Relaxed point defects in K2PdAs2 (Cmcm)

Each is one defect in a periodic cell, named by the atoms that it adds and removes. Nearby atoms may have rearranged, and its site needn't be the most stable one. Unless it was free, the lattice is the bulk crystal's, which may come from another functional.

Pd in place of one K atom (As20K19Pd11, charge +1), relaxed in r2SCAN+rVV10:
50
Lattice="3.2208 7.1477 -5.9535 3.2208 -7.1477 -5.9535 -12.883 0 -5.9535" pbc="T T T"
Pd -6.553 0.092 -14.841
K -6.425 -2.814 -13.433
As -1.191 1.676 -13.371
As -7.761 1.76 -13.424
K -3.198 -1.121 -13.314
As -5.383 1.519 -13.171
Pd 0.01 0.024 -11.923
Pd -6.999 0.05 -11.843
As 1.245 -1.662 -10.524
As 5.237 -1.453 -10.515
K 3.24 1.215 -10.546
K 0.148 3.056 -10.458
K -9.651 -4.334 -10.424
K -3.346 -4.093 -10.373
As -7.774 -1.785 -10.385
As -1.171 -1.607 -10.425
As -5.382 -1.295 -10.377
Pd -9.668 -0.188 -10.426
K -3.166 1.35 -10.379
K -6.438 -5.939 -10.297
K -6.824 2.901 -10.348
As -4.48 5.5 -10.326
As -8.469 5.676 -10.329
Pd 0.117 -0.014 -8.976
Pd -3.228 -7.13 -8.916
Pd -6.985 0.043 -8.909
As 2.185 -5.623 -7.669
K 3.246 -1.209 -7.633
As 1.349 1.679 -7.61
As -2 -5.496 -7.468
K 0.118 -2.962 -7.523
As -5.381 1.481 -7.518
K -0.028 6.012 -7.526
K -6.551 -2.953 -7.397
K -3.208 -1.177 -7.443
As -1.036 1.512 -7.378
As -11.533 1.723 -7.427
K -3.233 4.119 -7.447
K 3.196 4.341 -7.425
K -9.693 -1.229 -7.27
As -7.764 1.69 -7.273
Pd 0.542 0.038 -5.988
Pd -12.761 0.086 -6.003
Pd -6.544 -0.019 -5.913
As 1.331 -1.798 -4.525
As -5.285 -1.632 -4.464
As -1.063 -1.309 -4.529
K -3.25 1.328 -4.517
K 0.415 2.899 -4.533
Pd 0.55 0.038 -3.062

Pd in place of one K atom (As20K19Pd11, charge -1), relaxed in r2SCAN+rVV10:
50
Lattice="3.2208 7.1477 -5.9535 3.2208 -7.1477 -5.9535 -12.883 0 -5.9535" pbc="T T T"
Pd -6.516 0.047 -14.857
Pd -0.054 -0.001 -14.843
K -6.359 -2.887 -13.416
As -5.384 1.699 -13.358
K -3.261 -1.077 -13.335
As -7.873 1.477 -13.338
As -1.178 1.663 -13.319
Pd -9.647 -7 -11.878
Pd -6.511 -0.002 -11.88
Pd 0.034 -0.014 -11.887
Pd -9.56 0.311 -11.63
As 1.174 -1.784 -10.471
As 5.315 -1.569 -10.477
As -5.372 -1.668 -10.369
As -1.237 -1.552 -10.405
As -7.87 -1.376 -10.364
K 3.194 1.073 -10.402
K -3.354 1.254 -10.402
K -6.874 2.853 -10.408
K 0.082 2.954 -10.387
As -4.494 5.521 -10.368
As -8.376 5.726 -10.417
K -6.444 -5.794 -10.349
K -3.183 -4.177 -10.349
K -9.8 -4.092 -10.306
Pd 0.173 -0.066 -8.928
Pd -6.413 0.028 -8.856
K 3.229 -1.816 -7.77
K -9.688 -0.8 -7.528
As -0.997 1.676 -7.52
K 0.006 5.937 -7.461
As -1.98 -5.561 -7.437
As 1.926 -5.466 -7.405
K -6.563 -2.909 -7.407
K -0.071 -2.906 -7.391
K -3.229 -1.163 -7.415
As 1.503 1.342 -7.36
As -7.547 1.711 -7.354
As -11.775 1.829 -7.397
K -3.206 4.172 -7.449
K 3.292 4.228 -7.388
As -5.151 1.571 -7.33
Pd -0.144 -0.018 -5.97
Pd -6.475 0.003 -5.883
K 0.517 2.762 -4.569
As 1.479 -1.21 -4.486
K -3.077 1.23 -4.466
As -1.028 -1.655 -4.372
As -5.284 -1.636 -4.422
Pd -0.001 0.093 -2.921

Pd in place of one K atom (As20K19Pd11, charge -3), loosely relaxed in r2SCAN+rVV10:
50
Lattice="3.2208 7.1477 -5.9535 3.2208 -7.1477 -5.9535 -12.883 0 -5.9535" pbc="T T T"
Pd -6.522 -0.001 -14.842
Pd -0.061 -0.037 -14.85
As -7.913 1.461 -13.364
As -5.408 1.69 -13.361
K -6.38 -2.888 -13.291
K -3.266 -1.114 -13.275
As -1.215 1.61 -13.301
Pd -0.004 -0.08 -11.875
Pd -6.502 -0.069 -11.849
Pd -9.534 0.308 -11.545
As 1.259 -1.795 -10.476
As 5.292 -1.597 -10.482
As -1.181 -1.691 -10.377
K 3.2 1.035 -10.438
K -3.274 1.286 -10.395
K -6.884 2.812 -10.441
K 0.09 2.976 -10.374
As -4.571 5.544 -10.402
As -8.404 5.672 -10.421
K -6.481 -5.852 -10.319
K -3.25 -4.182 -10.316
K -9.79 -4.088 -10.285
As -5.078 -1.521 -10.341
As -7.979 -1.255 -10.349
Pd 0.147 -0.127 -8.924
Pd -6.423 0.027 -8.87
K 3.193 -1.792 -7.724
K 3.304 4.276 -7.581
K -6.567 -2.901 -7.512
K -9.678 -0.779 -7.513
As 1.504 1.424 -7.488
As -0.981 1.64 -7.512
K -3.185 4.161 -7.467
K 0.009 5.951 -7.541
As -2.013 -5.6 -7.415
As 1.928 -5.477 -7.419
K -3.199 -1.093 -7.371
As -7.546 1.73 -7.359
As -11.771 1.809 -7.38
As -5.149 1.599 -7.33
K -0.101 -2.925 -7.242
Pd 3.213 -7.039 -5.94
Pd 0.036 -0.068 -5.949
Pd -6.463 -0.003 -5.899
K 0.609 2.703 -4.583
As 1.639 -1.139 -4.453
K -3.095 1.399 -4.479
As -5.331 -1.678 -4.45
As -1.413 -1.429 -4.413
Pd 0.018 0.07 -2.966

Pd in place of one K atom (As20K19Pd11, charge -2, atomic moments summing to 0.5 μB), relaxed in r2SCAN+rVV10:
50
Lattice="3.2208 7.1477 -5.9535 3.2208 -7.1477 -5.9535 -12.883 0 -5.9535" pbc="T T T"
Pd -6.523 0.017 -14.849
Pd -0.057 -0.023 -14.847
As -7.909 1.454 -13.351
As -5.411 1.696 -13.36
K -6.386 -2.88 -13.336
K -3.27 -1.115 -13.301
As -1.204 1.625 -13.31
Pd -9.666 -7.018 -11.883
Pd 0.008 -0.06 -11.884
Pd -6.507 -0.04 -11.865
Pd -9.564 0.266 -11.551
As 1.221 -1.796 -10.476
As 5.297 -1.585 -10.482
As -1.203 -1.639 -10.387
K 3.202 1.051 -10.435
K -3.317 1.255 -10.403
K -6.884 2.827 -10.43
K 0.089 2.965 -10.391
As -4.527 5.528 -10.39
As -8.397 5.693 -10.421
K -6.469 -5.843 -10.328
K -3.234 -4.18 -10.321
K -9.788 -4.088 -10.291
As -5.233 -1.587 -10.344
As -7.928 -1.304 -10.348
Pd 0.161 -0.095 -8.937
Pd -6.421 0.04 -8.854
K 3.2 -1.8 -7.748
K -6.572 -2.907 -7.458
K -9.682 -0.787 -7.532
As 1.518 1.403 -7.458
As -0.97 1.669 -7.523
K -3.188 4.167 -7.466
K 3.314 4.26 -7.492
K 0.024 5.947 -7.512
As -2.002 -5.587 -7.422
As 1.935 -5.454 -7.41
K -3.204 -1.099 -7.384
As -11.765 1.817 -7.376
K -0.096 -2.918 -7.321
As -5.155 1.604 -7.324
As -7.552 1.73 -7.346
Pd -0.019 -0.034 -5.97
Pd -6.468 0.007 -5.889
K 0.606 2.72 -4.574
As 1.54 -1.191 -4.46
K -3.063 1.336 -4.478
As -5.304 -1.655 -4.442
As -1.228 -1.519 -4.4
Pd 0.005 0.088 -2.938

Pd in place of one As atom (As19K20Pd11, charge +1), relaxed in r2SCAN+rVV10:
50
Lattice="3.2208 7.1477 -5.9535 3.2208 -7.1477 -5.9535 -12.883 0 -5.9535" pbc="T T T"
Pd -6.244 -0.027 -14.973
Pd -0.242 -0.022 -14.858
As -7.636 1.406 -13.501
K -6.338 -2.895 -13.42
As -5.283 1.735 -13.406
K -3.246 -1.014 -13.255
As -1.173 1.723 -13.337
Pd -6.346 -0.016 -11.944
Pd -0.039 -0.014 -11.885
As -7.648 -1.619 -10.519
K -9.644 1.238 -10.491
As -10.076 5.333 -10.505
Pd -7.562 5.7 -10.46
K -6.517 -5.47 -10.448
K -9.727 -4.194 -10.437
K -3.182 -4.246 -10.399
As 1.176 -1.655 -10.417
As -5.237 -1.635 -10.378
As -1.234 -1.609 -10.361
K 3.289 0.96 -10.448
K -3.185 1.221 -10.357
K -6.381 2.828 -10.401
K -0.023 2.967 -10.416
As -2.655 5.281 -10.368
As -5.053 5.879 -10.402
Pd -6.523 -0.029 -8.94
Pd 0.014 0.002 -8.921
K -9.684 -1.005 -7.598
K 3.368 4.153 -7.566
As -1.998 -5.671 -7.467
K -6.512 -2.888 -7.473
As 1.237 1.617 -7.462
As -7.605 1.689 -7.459
As -11.73 1.805 -7.513
K -0.055 5.781 -7.483
As 2.018 -5.676 -7.393
K -0.013 -3.004 -7.44
K -3.201 -1.25 -7.448
K 3.203 -1.3 -7.438
As -5.217 1.42 -7.385
As -1.177 1.673 -7.45
K -3.404 4.152 -7.346
Pd -12.661 -0.004 -5.982
Pd -0.02 0.032 -5.968
Pd -6.66 -0.04 -5.921
As -1.207 -1.583 -4.457
As 1.207 -1.587 -4.529
K -3.273 1.072 -4.47
K 0.153 3.033 -4.532
Pd 0.044 0.04 -3.005

Pd in place of one As atom (As19K20Pd11, charge -1), relaxed in r2SCAN+rVV10:
50
Lattice="3.2208 7.1477 -5.9535 3.2208 -7.1477 -5.9535 -12.883 0 -5.9535" pbc="T T T"
Pd -6.289 0.015 -14.961
Pd -0.266 -0.072 -14.906
K -6.318 -2.869 -13.477
As -7.716 1.388 -13.438
As -5.339 1.743 -13.362
As -1.191 1.677 -13.35
K -3.29 -0.981 -13.277
Pd -0.058 -0.069 -11.916
Pd -6.377 -0.041 -11.904
As -7.634 -1.68 -10.477
As 1.129 -1.742 -10.459
K 3.32 0.799 -10.463
K -9.624 1.232 -10.481
As -10.261 5.372 -10.511
K -6.56 -5.365 -10.41
K -3.177 -4.294 -10.392
K -9.792 -4.205 -10.391
As -1.282 -1.631 -10.38
K -6.451 2.866 -10.388
K 0.001 2.967 -10.427
Pd -7.666 5.77 -10.44
As -5.235 5.976 -10.386
As -5.216 -1.654 -10.342
K -3.21 1.2 -10.342
Pd -6.526 -0.074 -8.898
Pd 0.022 -0.047 -8.945
K -3.414 4.169 -7.567
K -0.056 5.787 -7.569
As -2.016 -5.706 -7.487
K 3.245 -1.376 -7.475
K -9.71 -0.97 -7.542
As -1.178 1.623 -7.476
As 1.246 1.579 -7.486
As -11.756 1.864 -7.501
K 3.364 4.181 -7.514
As 1.972 -5.669 -7.417
K -0.034 -3.013 -7.42
As -5.247 1.408 -7.351
As -7.636 1.658 -7.437
K -6.529 -2.896 -7.264
K -3.251 -1.27 -7.32
Pd -0.011 0.007 -5.971
Pd -12.676 0.063 -5.959
Pd -6.707 -0.077 -5.87
K 0.164 3.025 -4.553
As 1.318 -1.521 -4.515
K -3.194 1.122 -4.471
As -5.285 -1.599 -4.43
As -1.125 -1.626 -4.439
Pd 0.053 0.049 -2.995

Pd in place of one As atom (As19K20Pd11, charge -3), relaxed in r2SCAN+rVV10:
50
Lattice="3.2208 7.1477 -5.9535 3.2208 -7.1477 -5.9535 -12.883 0 -5.9535" pbc="T T T"
Pd -6.43 -0.036 -14.858
K -6.329 -2.911 -13.415
As -7.779 1.477 -13.351
As -1.195 1.666 -13.381
K -3.291 -1.016 -13.31
As -5.337 1.657 -13.278
Pd -6.488 -0.089 -11.856
Pd -0.046 -0.074 -11.943
As 1.147 -1.746 -10.469
K 3.354 0.781 -10.48
K 0.008 2.96 -10.451
As -10.091 5.291 -10.507
K -6.568 -5.399 -10.386
K -9.805 -4.297 -10.373
K -3.184 -4.315 -10.397
As -7.664 -1.745 -10.385
As -1.272 -1.655 -10.426
K -9.651 1.187 -10.439
K -3.272 1.177 -10.385
K -6.622 2.947 -10.406
Pd -7.638 5.879 -10.421
As -5.166 5.962 -10.387
As -5.229 -1.688 -10.336
Pd 0.001 -0.051 -8.972
Pd -3.404 7.07 -8.957
Pd -6.509 -0.097 -8.874
K -3.35 4.194 -7.655
K 3.313 4.188 -7.566
K 0.029 5.926 -7.585
As -1.999 -5.643 -7.457
As 1.999 -5.48 -7.488
K 3.268 -1.406 -7.455
K -9.722 -1.046 -7.506
As -1.163 1.637 -7.493
As 1.265 1.553 -7.517
As -11.663 1.768 -7.531
K -0.063 -2.968 -7.419
As -5.244 1.492 -7.403
As -7.653 1.607 -7.417
K -3.291 -1.218 -7.325
K -6.569 -2.942 -7.178
Pd -12.802 0.037 -6.032
Pd -0.006 0.012 -5.988
Pd -6.627 -0.086 -5.871
As -1.198 -1.596 -4.485
As 1.286 -1.546 -4.513
K -3.157 1.255 -4.487
K 0.225 3.047 -4.52
As -5.109 -1.53 -4.439
Pd -0.003 0.053 -3.024

Pd in place of one As atom (As19K20Pd11, charge -2, atomic moments summing to 0.6 μB), relaxed in r2SCAN+rVV10:
50
Lattice="3.2208 7.1477 -5.9535 3.2208 -7.1477 -5.9535 -12.883 0 -5.9535" pbc="T T T"
Pd -6.358 -0.009 -14.906
K -6.331 -2.894 -13.428
As -7.752 1.434 -13.387
As -1.198 1.658 -13.364
K -3.291 -1.012 -13.3
As -5.34 1.691 -13.308
Pd -6.444 -0.07 -11.87
Pd -0.044 -0.077 -11.935
As 1.146 -1.751 -10.474
K 3.345 0.782 -10.473
K -9.644 1.195 -10.453
As -10.164 5.314 -10.502
K -6.574 -5.395 -10.384
K -9.799 -4.253 -10.38
K -3.189 -4.302 -10.397
As -7.653 -1.722 -10.416
As -1.267 -1.655 -10.417
K -3.241 1.171 -10.364
K -6.562 2.905 -10.397
K 0.006 2.967 -10.443
Pd -7.653 5.817 -10.431
As -5.196 5.97 -10.388
As -5.227 -1.673 -10.332
Pd 0.014 -0.06 -8.967
Pd -3.433 7.079 -8.963
Pd -6.522 -0.089 -8.878
K -3.365 4.189 -7.649
K -0.01 5.885 -7.592
As -2.014 -5.664 -7.474
As 1.987 -5.559 -7.453
K 3.255 -1.399 -7.452
K -9.724 -1.025 -7.515
As -1.164 1.622 -7.495
As 1.26 1.558 -7.516
As -11.704 1.807 -7.509
K 3.332 4.183 -7.543
K -0.056 -2.986 -7.419
As -5.262 1.473 -7.384
As -7.663 1.622 -7.425
K -3.281 -1.218 -7.319
K -6.556 -2.924 -7.192
Pd 0.002 0.009 -5.985
Pd -12.745 0.05 -5.988
Pd -6.658 -0.076 -5.872
As -1.172 -1.594 -4.468
As 1.294 -1.54 -4.508
K -3.162 1.245 -4.494
K 0.208 3.033 -4.539
As -5.146 -1.523 -4.443
Pd 0.02 0.053 -3.007

As in place of one K atom (As21K19Pd10, charge -2), relaxed in r2SCAN+rVV10:
50
Lattice="3.2208 7.1477 -5.9535 3.2208 -7.1477 -5.9535 -12.883 0 -5.9535" pbc="T T T"
Pd -6.506 -0.117 -14.804
As -6.474 3.073 -14.111
K -3.091 -1.307 -13.556
K -6.444 -2.941 -13.427
As -1.151 1.642 -13.444
As -8.012 1.24 -13.283
As -4.975 1.225 -13.316
Pd -0.062 -0.046 -11.957
Pd -6.483 -0.035 -11.876
K -6.43 2.972 -10.647
K -3.323 -4.294 -10.455
As -1.178 -1.754 -10.491
As 1.247 -1.609 -10.502
As 5.225 -1.597 -10.529
K -3.179 1.016 -10.453
As -8.469 5.625 -10.489
As -4.428 5.69 -10.47
K -7.358 -5.208 -10.402
As -7.72 -1.713 -10.381
As -5.298 -1.729 -10.386
K -9.685 1.053 -10.415
K 3.928 1.773 -10.408
K 0.068 2.861 -10.431
Pd -0.009 -0.069 -8.994
Pd -6.464 -0.014 -8.969
As 2.001 -5.508 -7.606
As -11.714 1.638 -7.593
As -5.16 1.635 -7.574
K -0.047 -2.957 -7.529
K 3.134 -1.439 -7.489
K -3.289 -1.296 -7.495
As -1.26 1.527 -7.505
As 1.189 1.581 -7.525
As -7.568 1.689 -7.503
K -3.136 4.191 -7.541
K 3.36 4.174 -7.467
As -1.943 -5.571 -7.385
K -6.61 -3.008 -7.42
K 0.058 6.011 -7.438
K -9.635 -0.892 -7.314
Pd 0.032 -0.052 -6.028
Pd -6.33 0.03 -6.035
K 0.023 2.91 -4.601
As -5.231 -1.659 -4.528
As -1.209 -1.667 -4.55
As 1.21 -1.704 -4.538
K -3.233 1.163 -4.548
Pd -0.006 -0.04 -3.08
Pd -6.335 0.014 -3.001
Pd -0.036 0.067 -0.087

As in place of one K atom (As21K19Pd10, charge -4), loosely relaxed in r2SCAN+rVV10:
50
Lattice="3.2208 7.1477 -5.9535 3.2208 -7.1477 -5.9535 -12.883 0 -5.9535" pbc="T T T"
Pd -6.381 -0.016 -14.913
As -5.008 1.596 -13.556
K -6.38 -2.954 -13.352
K -3.163 -1.243 -13.371
As -7.464 1.599 -13.393
As -1.18 1.581 -13.37
Pd -0.01 -0.103 -11.885
Pd -6.157 -0.019 -11.944
Pd 6.341 0.057 -11.877
As -9.666 0.554 -11.009
K -6.405 -5.984 -10.464
As -7.85 -1.055 -10.522
K -3.224 1.319 -10.48
As -4.531 5.51 -10.459
As -8.403 5.593 -10.516
K -3.215 -4.25 -10.355
K -9.68 -4.01 -10.377
As 1.274 -1.753 -10.424
As -1.237 -1.723 -10.424
As 5.262 -1.64 -10.408
As -4.855 -1.521 -10.401
K -6.821 2.791 -10.423
K 0.02 2.886 -10.388
K 3.201 1.067 -10.313
Pd -0.01 -0.148 -8.932
Pd -6.249 0.006 -8.94
Pd -3.228 7.063 -8.926
K -9.683 -0.697 -7.739
K -6.478 -2.866 -7.586
K 3.215 -1.399 -7.559
As -1.368 1.54 -7.607
K -3.193 4.186 -7.451
As -1.977 -5.637 -7.406
K -3.255 -1.217 -7.411
As 1.086 1.488 -7.412
As -7.482 1.645 -7.383
As -11.86 1.732 -7.368
K 3.237 4.109 -7.43
K -0.01 5.905 -7.427
As 1.834 -5.471 -7.341
K -0.108 -2.899 -7.253
As -5.08 1.599 -7.338
Pd -6.363 -0.056 -5.925
Pd -0.295 -0.039 -5.939
As -5.254 -1.727 -4.454
As 1.409 -1.059 -4.52
K 0.439 2.728 -4.473
As -1.593 -1.517 -4.352
K -3.189 1.336 -4.431
Pd -0.166 -0.005 -2.923

As in place of one K atom (As21K19Pd10, charge -1, atomic moments summing to 0.6 μB), relaxed in r2SCAN+rVV10:
50
Lattice="3.2208 7.1477 -5.9535 3.2208 -7.1477 -5.9535 -12.883 0 -5.9535" pbc="T T T"
Pd -6.467 0.147 -14.855
As -6.486 2.83 -14.217
K -6.427 -2.892 -13.49
K -3.045 -1.318 -13.531
As -1.14 1.667 -13.462
As -8.104 1.234 -13.255
As -4.88 1.259 -13.228
Pd -0.038 -0.019 -11.969
Pd -6.494 -0.038 -11.902
K -6.469 2.96 -10.59
K -3.254 -4.268 -10.485
As -1.155 -1.71 -10.491
As 1.266 -1.586 -10.514
As -4.464 5.667 -10.5
K -7.021 -5.348 -10.436
As -7.691 -1.741 -10.416
As -5.277 -1.709 -10.427
As 5.232 -1.474 -10.437
K -9.724 0.989 -10.391
K -3.149 1.044 -10.404
K 3.604 1.616 -10.443
K 0.031 2.881 -10.434
As -8.467 5.705 -10.432
Pd 0.031 -0.051 -8.987
Pd -6.473 -0.022 -8.998
As 2.032 -5.467 -7.584
As -11.686 1.648 -7.572
As -5.199 1.63 -7.585
K -0.066 -2.948 -7.525
K -3.283 -1.291 -7.494
As -1.249 1.504 -7.474
As 1.192 1.588 -7.498
As -7.613 1.661 -7.519
K -3.125 4.183 -7.535
K 0.058 6.036 -7.465
As -1.942 -5.576 -7.441
K -6.564 -2.984 -7.444
K 3.097 -1.539 -7.426
K -9.66 -1.002 -7.4
K 3.294 4.205 -7.434
Pd 3.195 -7.038 -6.015
Pd 0.051 -0.065 -6.001
Pd -6.372 0.024 -6.05
K -3.224 1.155 -4.551
K 0.051 2.941 -4.587
As -5.265 -1.656 -4.542
As 1.18 -1.746 -4.489
As -1.231 -1.646 -4.524
Pd -0.008 -0.028 -3.05
Pd -6.387 0.01 -3.027

As in place of one K atom (As21K19Pd10, charge -3, atomic moments summing to 0.5 μB), loosely relaxed in r2SCAN+rVV10:
50
Lattice="3.2208 7.1477 -5.9535 3.2208 -7.1477 -5.9535 -12.883 0 -5.9535" pbc="T T T"
Pd -6.362 0.014 -14.93
As -5.053 1.602 -13.508
K -6.421 -2.974 -13.402
K -3.176 -1.256 -13.373
As -1.197 1.55 -13.392
As -7.468 1.671 -13.448
Pd -6.249 -0.024 -11.952
Pd 0.011 -0.101 -11.907
Pd 6.39 0.029 -11.897
K -6.405 -5.98 -10.456
As -4.896 -1.544 -10.464
As -7.866 -1.114 -10.463
As -9.672 0.529 -10.457
K -3.207 1.265 -10.471
As -4.535 5.485 -10.452
As -8.431 5.553 -10.486
K -3.221 -4.253 -10.389
K -9.656 -4.035 -10.417
As -1.183 -1.74 -10.435
As 1.297 -1.712 -10.42
As 5.237 -1.596 -10.409
K 3.186 1.118 -10.398
K -6.759 2.804 -10.442
K 0.017 2.902 -10.447
Pd -0.016 -0.109 -8.957
Pd -6.245 -0.013 -8.968
Pd -3.228 7.06 -8.949
K -6.428 -2.889 -7.6
As -1.306 1.56 -7.566
K -9.682 -0.952 -7.483
As 1.1 1.566 -7.478
K -3.22 4.18 -7.468
K 3.214 4.168 -7.485
K -0.031 5.9 -7.487
As -1.998 -5.615 -7.444
K -3.229 -1.231 -7.449
K 3.248 -1.047 -7.447
As -7.49 1.629 -7.438
As -11.847 1.699 -7.417
As 1.848 -5.517 -7.342
K -0.04 -2.894 -7.292
As -5.09 1.548 -7.344
Pd -6.42 -0.079 -5.954
Pd -0.198 -0.027 -5.942
As -5.272 -1.729 -4.484
K 0.369 2.786 -4.486
As -1.58 -1.507 -4.434
As 1.41 -1.122 -4.436
K -3.201 1.322 -4.435
Pd -0.201 0 -2.955

One K vacancy (As40K39Pd20, charge -1), relaxed in r2SCAN+rVV10:
99
Lattice="3.2208 7.1477 -11.907 3.2208 -7.1477 -11.907 -12.883 0 -11.907" pbc="T T T"
Pd -6.443 0.057 -32.747
Pd -6.44 0.002 -29.783
Pd -0.015 0.002 -29.769
As -7.649 -1.599 -28.287
As -5.234 -1.638 -28.314
K -3.233 1.204 -28.295
K -6.46 2.959 -28.309
Pd -6.4 0.005 -26.818
Pd 0.004 -0.002 -26.787
As -5.16 1.631 -25.355
As -8.459 -5.506 -25.321
K -6.473 -2.897 -25.301
K -3.218 -1.191 -25.296
As -7.563 1.637 -25.331
As -1.19 1.606 -25.282
Pd -6.325 0.019 -23.84
Pd 0.033 -0.02 -23.809
K -6.44 -5.941 -22.329
K -3.204 -4.232 -22.328
K -9.658 -4.137 -22.329
As 1.233 -1.672 -22.329
As -5.191 -1.639 -22.328
As -1.185 -1.625 -22.323
As -7.6 -1.51 -22.329
K -3.261 1.232 -22.311
K 3.212 1.219 -22.325
K -6.747 2.834 -22.323
K -0.026 2.914 -22.323
As -4.464 5.477 -22.317
As -8.464 5.603 -22.329
Pd -6.324 0.016 -20.815
Pd 0.041 -0.022 -20.84
K -9.663 -0.93 -19.623
As -2.04 -5.537 -19.367
K -6.475 -2.905 -19.361
K -3.225 -1.212 -19.36
K 3.226 -1.206 -19.354
As -1.193 1.601 -19.372
K -9.669 4.172 -19.408
K -6.46 5.952 -19.361
As -8.454 -5.5 -19.343
As -4.455 -5.529 -19.348
K -0.014 -2.929 -19.347
As -7.563 1.628 -19.323
As -5.157 1.621 -19.293
As 1.225 1.61 -19.346
As 5.23 1.643 -19.334
K -3.212 4.216 -19.339
Pd 0 -0.007 -17.867
Pd -6.404 -0.008 -17.84
K 0.002 -5.94 -16.359
K -3.227 -4.232 -16.371
As -7.654 -1.613 -16.379
As -1.218 -1.647 -16.396
As 1.199 -1.611 -16.364
K -9.671 1.167 -16.394
K -3.228 1.156 -16.371
K 3.218 1.171 -16.351
K -6.435 2.928 -16.354
K -0.023 2.925 -16.39
As -4.434 5.534 -16.367
As -2.019 5.536 -16.378
K 3.229 -4.185 -16.343
As -5.239 -1.647 -16.346
As 1.993 5.51 -16.336
Pd -6.457 -0.009 -14.875
Pd -0.051 -0.009 -14.902
As -1.995 -5.535 -13.393
As 2.005 -5.498 -13.405
K -6.431 -2.927 -13.388
K 0.027 -2.908 -13.385
K -9.686 -1.206 -13.391
K -3.234 -1.207 -13.384
As -7.675 1.609 -13.395
As -5.258 1.6 -13.373
As -1.286 1.623 -13.445
As 1.12 1.619 -13.423
K -3.237 4.214 -13.397
K 0.002 5.953 -13.382
K 3.211 4.175 -13.336
K 3.224 -0.924 -13.12
Pd 3.209 -7.088 -11.906
Pd -6.489 -0.021 -11.898
Pd -0.124 0.009 -11.928
As -5.267 -1.619 -10.41
As -1.268 -1.636 -10.413
As 1.143 -1.526 -10.415
K -3.183 1.243 -10.419
K 0.307 2.826 -10.423
As 2.005 5.606 -10.418
Pd -6.49 -0.014 -8.929
Pd -0.12 0.014 -8.905
K 0.02 -2.9 -7.438
K -3.237 -1.185 -7.445
As -1.28 1.635 -7.396
As 1.122 1.626 -7.411
Pd -0.057 0.005 -5.924
As 1.189 -1.603 -4.456
Pd -0.016 0.001 -2.961

One Pd vacancy (As40K40Pd19, charge -2), relaxed in r2SCAN+rVV10:
99
Lattice="3.2208 7.1477 -11.907 3.2208 -7.1477 -11.907 -12.883 0 -11.907" pbc="T T T"
Pd -6.428 0.009 -32.792
Pd -6.43 0.035 -29.793
As -7.651 -1.558 -28.306
As -5.236 -1.584 -28.289
K -3.234 1.203 -28.304
K -6.45 2.937 -28.298
Pd -6.446 0.029 -26.793
Pd -0.017 -0.001 -26.789
As -8.433 -5.419 -25.443
K -6.443 -2.941 -25.337
K -3.237 -1.185 -25.305
As -7.668 1.635 -25.297
As -5.247 1.629 -25.286
As -1.231 1.63 -25.312
As 1.192 1.608 -25.297
Pd -6.471 0.003 -23.814
Pd -0.033 0 -23.812
K -9.661 -4.375 -22.501
K -6.536 -6.05 -22.391
K 3.296 1.121 -22.388
K -3.259 -4.228 -22.33
As -7.675 -1.622 -22.329
As -5.255 -1.622 -22.34
As -1.23 -1.632 -22.313
As 1.193 -1.611 -22.328
K -3.231 1.192 -22.329
K -9.662 1.286 -22.294
K -6.431 2.942 -22.307
K 0.032 2.923 -22.329
As -8.448 5.383 -22.184
Pd -6.455 -0.013 -20.837
Pd -0.014 0.002 -20.841
As -8.438 -5.505 -19.399
As -4.427 -5.54 -19.357
K -6.441 -2.937 -19.366
K -9.673 -1.242 -19.353
K 3.282 -1.192 -19.375
As 1.207 1.612 -19.362
As 5.242 1.635 -19.399
As -1.217 1.656 -19.374
K -9.681 4.188 -19.356
K -3.255 4.228 -19.353
K -6.515 5.939 -19.39
As -2.006 -5.526 -19.343
K 0.035 -2.93 -19.346
K -3.213 -1.19 -19.344
As -7.645 1.581 -19.32
As -5.229 1.599 -19.348
Pd -6.415 -0.026 -17.852
Pd -0.027 0.026 -17.87
K -3.186 -4.227 -16.369
K 3.239 -4.187 -16.366
As -7.649 -1.612 -16.36
As -1.213 -1.599 -16.373
As 1.204 -1.581 -16.403
K -3.228 1.191 -16.378
K 3.231 1.242 -16.369
K -6.477 2.93 -16.376
K -0.001 2.937 -16.356
As -4.436 5.526 -16.378
As -2.015 5.54 -16.365
K 0.073 -5.939 -16.332
As -5.225 -1.655 -16.348
As -11.684 -1.634 -16.323
K -9.723 1.193 -16.347
As 1.997 5.505 -16.323
Pd -6.428 -0.002 -14.881
Pd 0.014 0.013 -14.885
As 2.006 -5.383 -13.538
K -6.474 -2.922 -13.393
K -0.01 -2.942 -13.415
K 3.22 -1.285 -13.429
K -3.21 -1.192 -13.393
As -7.635 1.612 -13.394
As -5.212 1.632 -13.409
As -1.187 1.622 -13.383
As 1.233 1.623 -13.393
K -3.182 4.229 -13.391
K -9.738 -1.122 -13.334
K 0.094 6.05 -13.332
K 3.22 4.375 -13.221
Pd -6.409 0.001 -11.91
Pd 0.029 -0.002 -11.908
As -7.634 -1.607 -10.425
As -5.211 -1.63 -10.41
As -1.195 -1.628 -10.436
As 1.226 -1.635 -10.425
K -3.205 1.185 -10.417
K 0.002 2.941 -10.386
As 1.992 5.419 -10.279
Pd -6.424 0.002 -8.933
Pd 0.004 -0.029 -8.929
K 0.008 -2.937 -7.424
K -3.208 -1.203 -7.417
As -1.205 1.584 -7.432
As 1.21 1.558 -7.417
Pd -6.442 0 -5.954
Pd -0.011 -0.034 -5.928
Pd -0.014 -0.009 -2.93
